Relaxed structures: phosphorene on MoTe2

In the stack, the two sheets are strained by up to about 3% to share a cell.

The stack (Mo14P40Te28), relaxed in r2SCAN+rVV10:
82
Lattice="9.2689 0 0 0 16.3179 0 0 0 23.3344" pbc="T T F"
Te 1.988 0.387 6.995
Te 7.947 1.554 6.996
Te 4.638 2.719 6.998
Te 1.326 3.887 6.995
Te 7.282 5.052 6.998
Te 3.973 6.217 6.996
Te 0.664 7.389 6.997
Te 6.618 8.55 6.997
Te 3.31 9.716 6.996
Te 0.001 10.885 6.996
Te 5.958 12.047 6.998
Te 2.649 13.211 6.996
Te 8.609 14.376 6.994
Te 5.299 15.542 6.999
Mo 5.958 1.162 8.799
Mo 2.645 2.325 8.793
Mo 8.603 3.491 8.794
Mo 5.287 4.659 8.799
Mo 1.983 5.828 8.794
Mo 7.939 6.993 8.794
Mo 4.621 8.156 8.798
Mo 1.321 9.331 8.797
Mo 7.278 10.49 8.795
Mo 3.962 11.652 8.798
Mo 0.657 12.824 8.797
Mo 6.621 13.985 8.797
Mo 3.305 15.147 8.796
Mo 9.265 16.312 8.795
Te 1.987 0.387 10.593
Te 7.955 1.552 10.6
Te 4.633 2.713 10.599
Te 1.329 3.887 10.586
Te 7.284 5.051 10.589
Te 3.968 6.216 10.605
Te 0.665 7.392 10.589
Te 6.615 8.55 10.586
Te 3.308 9.717 10.606
Te -0.001 10.89 10.599
Te 5.957 12.044 10.589
Te 2.647 13.212 10.601
Te 8.611 14.379 10.606
Te 5.3 15.536 10.594
P 0.731 0.171 14.236
P 2.206 1.807 14.237
P 2.202 5.063 14.245
P 2.203 8.316 14.249
P 5.378 9.955 14.239
P 2.208 11.583 14.244
P 6.849 11.592 14.245
P 0.737 13.22 14.235
P 5.366 13.224 14.24
P 2.209 14.857 14.237
P 6.835 14.862 14.238
P 5.361 0.18 14.259
P 6.837 1.806 14.263
P 0.722 3.432 14.254
P 5.371 3.443 14.27
P 6.85 5.066 14.282
P 0.723 6.688 14.267
P 5.38 6.697 14.256
P 6.859 8.324 14.269
P 0.733 9.949 14.252
P 4.517 0.171 16.339
P 9.157 0.173 16.324
P 3.048 1.802 16.326
P 7.689 1.804 16.34
P 4.516 3.434 16.345
P 9.158 3.435 16.344
P 3.051 5.066 16.329
P 4.518 6.696 16.332
P 3.053 8.328 16.329
P 4.521 9.959 16.321
P 9.155 9.961 16.338
P 3.053 11.591 16.326
P 7.688 11.593 16.33
P 4.52 13.225 16.325
P 9.155 13.226 16.321
P 3.05 14.855 16.325
P 7.689 14.859 16.32
P 7.688 5.067 16.361
P 9.158 6.698 16.356
P 7.687 8.329 16.354
